Relaxed surfaces of CsGaSi5Hf8Te2 (Amm2)

Miller indices refer to the conventional cell with roughly a = 3.7 Å, b = 3.7 Å, c = 49.9 Å. A slab's termination, or an adsorbate's site, needn't be the most stable one. Unless it was free, the lattice is the bulk crystal's, which may come from another functional.

A (001) slab (2 Cs, 2 Ga, 16 Hf, 10 Si and 4 Te atoms), relaxed in r2SCAN+rVV10 with the first 24 atoms held:
34
Lattice="5.2711 0 0 0.0974 5.2702 0 0 0 41.1197" pbc="T T F"
Hf 1.342 1.318 14.171
Hf 4.026 3.953 14.171
Si 3.978 1.318 14.908
Si 1.391 3.953 14.908
Si 2.636 0 16.399
Si 0.049 2.635 16.399
Hf 0 0 17.061
Hf 2.684 2.635 17.061
Hf 2.636 0 19.075
Hf 0.049 2.635 19.075
Si 0 0 19.778
Si 2.684 2.635 19.778
Ga 1.342 1.318 21.342
Ga 4.026 3.953 21.342
Hf 3.978 1.318 22.02
Hf 1.391 3.953 22.02
Hf 1.342 1.318 24.075
Hf 4.026 3.953 24.075
Si 3.978 1.318 24.708
Si 1.391 3.953 24.708
Si 2.636 0 26.21
Si 0.049 2.635 26.21
Hf 0 0 26.952
Hf 2.684 2.635 26.952
Cs 3.978 1.318 8.211
Te 1.342 1.318 11.007
Te 4.026 3.953 11.007
Hf 3.978 1.318 12.321
Hf 1.391 3.953 12.286
Hf 2.635 0 28.801
Hf 0.049 2.635 28.836
Te 0 0 30.115
Te 2.684 2.635 30.115
Cs 2.635 0 32.909

A (111) slab (4 Cs, 4 Ga, 32 Hf, 20 Si and 8 Te atoms), relaxed in r2SCAN+rVV10 with the first 25 atoms held:
68
Lattice="5.2711 0 0 -1.3421 24.7748 0 0 0 26.5635" pbc="T T F"
Te 4.026 14.947 11.327
Hf 1.391 16.281 11.398
Hf 4.026 18.138 11.497
Si 1.391 18.875 11.536
Ga 0.097 0.524 11.878
Hf 2.733 1.202 11.914
Hf 0.097 3.254 12.024
Si 2.733 3.886 12.057
Si 2.733 20.293 12.931
Hf 0.097 20.954 12.966
Hf 2.733 22.965 13.073
Si 0.097 23.667 13.111
Si 4.075 5.316 13.453
Hf 1.44 6.056 13.492
Hf 4.075 7.913 13.591
Te 1.44 9.248 13.662
Cs 4.075 12.026 13.81
Te 1.44 14.807 13.958
Hf 4.075 16.141 14.029
Hf 1.44 17.998 14.128
Si 4.075 18.735 14.167
Ga 2.782 0.384 14.51
Hf 0.146 1.062 14.546
Hf 2.782 3.114 14.655
Si 0.146 3.745 14.689
Cs 4.017 12.337 7.13
Te 1.362 9.181 7.935
Si 3.952 5.558 8.118
Te 1.363 15.44 8.298
Hf 1.412 6.257 8.438
Hf 3.986 8.086 8.495
Si 3.959 19.038 8.806
Hf 3.987 16.484 8.915
Hf 1.412 18.31 9.039
Ga 2.673 0.619 9.058
Si 0.118 3.953 9.226
Hf 0.103 1.319 9.35
Hf 2.758 3.389 9.475
Si 0.118 20.533 10.089
Si 2.753 23.759 10.254
Hf 2.758 21.04 10.387
Hf 0.125 23.183 10.497
Cs 1.399 12.211 10.583
Si 1.361 5.42 10.883
Hf 4.023 6.164 10.896
Hf 1.39 8.051 10.902
Te 4.029 9.474 11.007
Si 0.191 20.161 15.514
Hf 2.8 20.832 15.582
Hf 0.152 22.846 15.7
Si 2.813 23.557 15.711
Hf 1.472 7.709 16.024
Hf 4.081 5.761 16.051
Si 1.459 5.173 16.3
Hf 1.492 16.085 16.468
Te 4.105 8.688 16.649
Hf 4.096 18.018 16.698
Te 4.123 15.05 16.99
Si 1.466 18.582 16.998
Hf 0.135 2.953 17.147
Hf 2.781 0.865 17.155
Cs 1.475 11.831 17.41
Ga 0.14 0.284 17.453
Si 2.83 3.53 17.451
Hf 0.158 20.741 18.06
Hf 2.794 22.693 18.189
Si 2.863 20.063 18.305
Si 0.23 23.355 18.475

A (117) slab (5 Cs, 5 Ga, 40 Hf, 25 Si and 10 Te atoms), relaxed in r2SCAN+rVV10 with the first 29 atoms held:
85
Lattice="5.2711 0 0 1.1474 26.4029 0 0 0 29.2503" pbc="T T F"
Hf 1.634 0.028 12.536
Si 5.466 18.789 12.5
Hf 4.124 23.276 12.766
Si 1.488 23.869 12.987
Te 4.221 9.16 13.128
Hf 4.27 1.771 13.186
Hf 1.586 10.412 13.595
Te 1.634 3.024 13.653
Si 5.515 14.703 13.788
Hf 2.879 15.323 14.02
Hf 4.221 12.154 14.245
Ga 1.537 19.794 14.28
Si 1.586 12.845 14.502
Hf 4.172 20.43 14.517
Cs 4.27 5.63 14.625
Hf 5.515 17.209 14.723
Si 2.83 24.816 14.746
Si 2.879 17.869 14.969
Hf 5.466 25.511 15.005
Hf 1.537 22.355 15.235
Si 4.172 22.948 15.456
Te 1.634 8.239 15.597
Hf 1.683 0.85 15.655
Te 4.319 2.103 16.122
Hf 4.27 9.491 16.064
Si 2.928 13.782 16.258
Hf 5.563 14.402 16.489
Hf 1.634 11.234 16.714
Ga 4.221 18.873 16.749
Te 4.178 11.647 7.945
Cs 4.228 7.982 8.432
Si 5.423 16.657 8.767
Hf 1.538 12.218 8.934
Ga 1.411 21.671 9.109
Hf 2.848 17.151 9.241
Si 1.533 14.759 9.384
Hf 4.179 14.145 9.473
Si 1.545 0.235 9.71
Hf 4.121 22.227 9.656
Hf 5.471 19.1 9.848
Si 2.829 19.757 9.807
Hf 4.277 0.817 10.25
Si 4.133 24.784 10.31
Hf 1.502 24.169 10.37
Te 4.233 3.756 10.634
Te 1.581 9.871 10.563
Hf 1.586 2.53 10.814
Hf 4.213 11.349 11.063
Si 2.808 15.624 11.367
Hf 5.466 16.263 11.559
Hf 1.559 13.116 11.8
Ga 4.092 20.685 11.824
Cs 1.612 6.471 11.862
Hf 1.473 21.359 11.981
Si 4.183 13.766 12.074
Hf 2.831 18.159 12.252
Si 5.387 25.681 12.326
Si 4.305 11.979 16.92
Hf 1.588 19.465 17.029
Hf 2.926 16.296 17.219
Si 5.5 23.901 17.174
Cs 1.659 4.789 17.382
Si 5.584 16.976 17.431
Hf 2.853 24.55 17.446
Hf 4.223 21.417 17.706
Si 1.609 22.03 17.877
Hf 5.48 26.315 18.186
Hf 1.69 8.722 18.434
Te 4.311 7.497 18.615
Te 1.693 1.4 18.691
Si 5.558 12.869 18.926
Hf 2.919 13.48 18.875
Hf 4.271 10.434 18.997
Hf 4.209 18.524 19.421
Si 1.727 11.012 19.541
Hf 5.54 15.427 19.537
Ga 1.568 17.88 19.581
Hf 5.51 23.522 19.775
Si 2.886 22.913 19.861
Si 2.984 15.938 20.003
Hf 1.564 20.541 20.016
Hf 2.883 25.453 20.316
Si 4.256 20.993 20.486
Cs 4.318 3.281 20.817
Te 5.513 26.019 21.307

A (113) slab (4 Cs, 4 Ga, 32 Hf, 20 Si and 8 Te atoms), relaxed in r2SCAN+rVV10 with the first 30 atoms held:
68
Lattice="5.2711 0 0 1.2447 25.0535 0 0 0 26.3064" pbc="T T F"
Hf 1.391 7.548 11.202
Ga 1.342 25.017 11.325
Hf 2.733 0.634 11.432
Te 4.026 8.868 11.413
Hf 5.369 2.663 11.756
Si 5.32 19.929 11.846
Si 2.733 3.288 11.856
Cs 1.391 11.615 11.852
Hf 2.684 20.582 11.951
Te 4.026 14.365 12.292
Hf 5.32 22.571 12.268
Si 2.684 23.266 12.379
Hf 1.391 15.684 12.502
Hf 4.026 17.521 12.796
Si 1.391 18.249 12.912
Si 4.075 4.564 13.394
Hf 1.44 5.296 13.511
Hf 4.075 7.132 13.805
Ga 4.026 24.602 13.927
Hf 0.146 0.218 14.034
Te 1.44 8.453 14.016
Hf 2.782 2.248 14.358
Si 2.733 19.513 14.448
Si 0.146 2.872 14.458
Cs 4.075 11.199 14.454
Hf 5.369 20.167 14.553
Te 1.44 13.949 14.894
Hf 2.733 22.155 14.871
Si 5.369 22.85 14.982
Hf 4.075 15.269 15.105
Si 3.94 5.367 8.114
Cs 4 12.17 8.295
Te 1.349 8.994 8.382
Ga 2.655 0.366 8.526
Hf 1.402 6.03 8.516
Hf 3.972 7.835 8.751
Hf 0.087 1.028 8.894
Si 5.382 3.66 9.049
Si 2.636 20.441 9.121
Hf 2.751 3.071 9.239
Te 1.374 15.233 9.387
Hf 5.335 21.024 9.487
Si 5.324 23.686 9.57
Hf 2.695 23.046 9.726
Hf 4.009 16.149 10.106
Si 4.017 18.703 10.087
Hf 1.393 18.084 10.283
Si 1.355 4.939 10.856
Hf 4.016 5.674 10.94
Hf 1.46 17.142 15.373
Si 4.123 17.873 15.45
Hf 4.079 4.73 16.024
Si 1.456 4.116 16.215
Hf 1.465 6.669 16.203
Hf 4.013 24.785 16.61
Hf 0.131 1.815 16.818
Te 4.098 7.581 16.923
Ga 1.377 24.176 16.852
Hf 2.729 19.724 17.074
Si 2.826 2.356 17.185
Si 5.368 19.14 17.249
Hf 5.355 21.769 17.351
Hf 1.505 14.969 17.558
Si 2.793 22.358 17.681
Hf 4.079 16.773 17.792
Te 4.125 13.81 17.924
Cs 1.474 10.637 18.013
Si 1.536 17.433 18.204

A (111) slab (4 Cs, 4 Ga, 32 Hf, 20 Si and 8 Te atoms), relaxed in r2SCAN+rVV10 with the first 30 atoms held:
68
Lattice="5.2711 0 0 -1.3421 24.7748 0 0 0 26.0317" pbc="T T F"
Hf 2.733 22.965 10.964
Si 0.097 23.667 11.001
Si 4.075 5.316 11.343
Hf 1.44 6.056 11.383
Hf 4.075 7.913 11.481
Te 1.44 9.248 11.553
Cs 4.075 12.026 11.7
Te 1.44 14.807 11.849
Hf 4.075 16.141 11.92
Hf 1.44 17.998 12.019
Si 4.075 18.735 12.058
Ga 2.782 0.384 12.4
Hf 0.146 1.062 12.436
Hf 2.782 3.114 12.545
Si 0.146 3.745 12.579
Si 0.146 20.153 13.453
Hf 2.782 20.814 13.488
Hf 0.146 22.825 13.595
Si 2.782 23.527 13.632
Si 1.488 5.176 13.975
Hf 4.124 5.916 14.014
Hf 1.488 7.773 14.113
Te 4.124 9.108 14.184
Cs 1.488 11.886 14.332
Te 4.124 14.667 14.48
Hf 1.488 16.001 14.551
Hf 4.124 17.858 14.65
Si 1.488 18.594 14.689
Ga 0.195 0.244 15.031
Hf 2.83 0.921 15.067
Cs 1.403 12.213 8.094
Si 0.02 20.493 8.077
Si 2.669 23.788 8.264
Hf 2.726 21.136 8.393
Te 4.046 9.078 8.521
Hf 0.102 23.094 8.452
Si 1.379 5.438 8.609
Hf 4.103 6.137 8.92
Te 4.031 15.363 8.865
Hf 1.399 7.962 8.994
Si 1.418 18.879 9.219
Ga 0.178 0.614 9.458
Hf 1.391 16.342 9.488
Hf 4.058 18.284 9.467
Si 2.805 3.802 9.717
Hf 2.811 1.112 9.81
Hf 0.174 3.305 9.978
Si 2.691 20.287 10.865
Hf 0.083 20.959 10.866
Hf 0.203 2.971 15.182
Si 2.867 3.614 15.165
Hf 0.124 20.622 16.06
Hf 2.762 22.756 16.177
Si 2.762 20.085 16.303
Hf 4.159 7.565 16.546
Si 0.131 23.313 16.478
Hf 1.486 5.625 16.57
Si 4.125 5.025 16.824
Hf 4.167 15.945 17.04
Hf 1.47 17.768 17.112
Te 1.52 8.546 17.17
Si 4.195 18.469 17.424
Te 1.52 14.828 17.511
Hf 0.214 0.803 17.629
Hf 2.816 2.749 17.62
Ga 2.916 0.005 17.844
Cs 4.152 11.69 17.945
Si 0.258 3.415 17.967

A (011) slab (6 Cs, 6 Ga, 48 Hf, 30 Si and 12 Te atoms), relaxed in r2SCAN+rVV10 with the first 40 atoms held:
102
Lattice="7.3853 0 0 0 24.8111 0 0 0 27.6321" pbc="T T F"
Hf 1.846 16.845 11.629
Hf 5.539 16.845 11.629
Cs 1.846 12.738 11.941
Cs 5.539 12.738 11.941
Hf 1.846 8.629 12.253
Hf 5.539 8.629 12.253
Si 1.846 6.039 12.45
Si 5.539 6.039 12.45
Hf 0 3.893 12.613
Hf 3.693 3.893 12.613
Si 0 1.184 12.819
Si 3.693 1.184 12.819
Hf 1.846 23.759 12.989
Hf 5.539 23.759 12.989
Si 1.846 21.079 13.193
Si 5.539 21.079 13.193
Hf 0 18.842 13.363
Hf 3.693 18.842 13.363
Te 0 15.654 13.605
Te 3.693 15.654 13.605
Te 0 10.104 14.027
Te 3.693 10.104 14.027
Hf 0 6.917 14.269
Hf 3.693 6.917 14.269
Si 1.846 4.695 14.438
Si 5.539 4.695 14.438
Hf 1.846 2.028 14.641
Hf 5.539 2.028 14.641
Ga 0 24.578 14.813
Ga 3.693 24.578 14.813
Hf 0 21.852 15.02
Hf 3.693 21.852 15.02
Si 1.846 19.724 15.182
Si 5.539 19.724 15.182
Hf 1.846 17.13 15.379
Hf 5.539 17.13 15.379
Cs 1.846 13.023 15.691
Cs 5.539 13.023 15.691
Hf 1.846 8.914 16.004
Hf 5.539 8.914 16.004
Cs 1.846 12.862 7.789
Si 1.846 5.495 8.655
Si 5.539 5.5 8.655
Hf 1.846 8.13 8.762
Hf 5.539 8.137 8.768
Si 0 0.703 8.966
Si 3.692 0.703 8.966
Hf 0 3.496 9.086
Hf 3.693 3.496 9.086
Hf 1.846 23.472 9.336
Hf 5.539 23.472 9.336
Si 1.846 20.676 9.374
Si 5.539 20.678 9.374
Te 3.697 15.725 9.68
Te 7.381 15.725 9.68
Hf 0 18.647 9.855
Hf 3.692 18.647 9.855
Te 0.007 9.869 10.21
Te 3.686 9.869 10.21
Hf 0 6.529 10.519
Hf 3.693 6.529 10.519
Si 1.846 4.325 10.736
Si 5.539 4.327 10.736
Hf 1.846 1.653 10.856
Hf 5.539 1.653 10.856
Ga 0 24.278 11.077
Ga 3.693 24.278 11.077
Hf 0 21.563 11.252
Hf 3.693 21.563 11.252
Si 1.846 19.468 11.475
Si 5.539 19.469 11.475
Si 1.846 6.297 16.153
Si 5.539 6.298 16.153
Hf 0 4.182 16.35
Hf 3.693 4.182 16.35
Si 0 1.473 16.576
Si 3.693 1.473 16.576
Hf 1.846 24.122 16.814
Hf 5.539 24.122 16.814
Si 1.846 21.436 16.896
Si 5.539 21.437 16.896
Hf 0 19.216 17.106
Hf 3.692 19.216 17.106
Te 3.699 15.897 17.42
Te 7.379 15.897 17.42
Hf 0 7.132 17.76
Hf 3.693 7.132 17.76
Te 0.005 10.052 17.946
Te 3.688 10.052 17.946
Hf 1.846 2.361 18.233
Hf 5.539 2.362 18.233
Si 1.846 5.107 18.238
Si 5.539 5.109 18.238
Hf 0 22.232 18.556
Hf 3.692 22.232 18.556
Ga 0 0.273 18.82
Ga 3.693 0.273 18.82
Hf 1.846 17.61 18.875
Hf 5.539 17.617 18.88
Si 1.846 20.235 18.971
Si 5.539 20.239 18.97
Cs 5.539 12.891 19.857
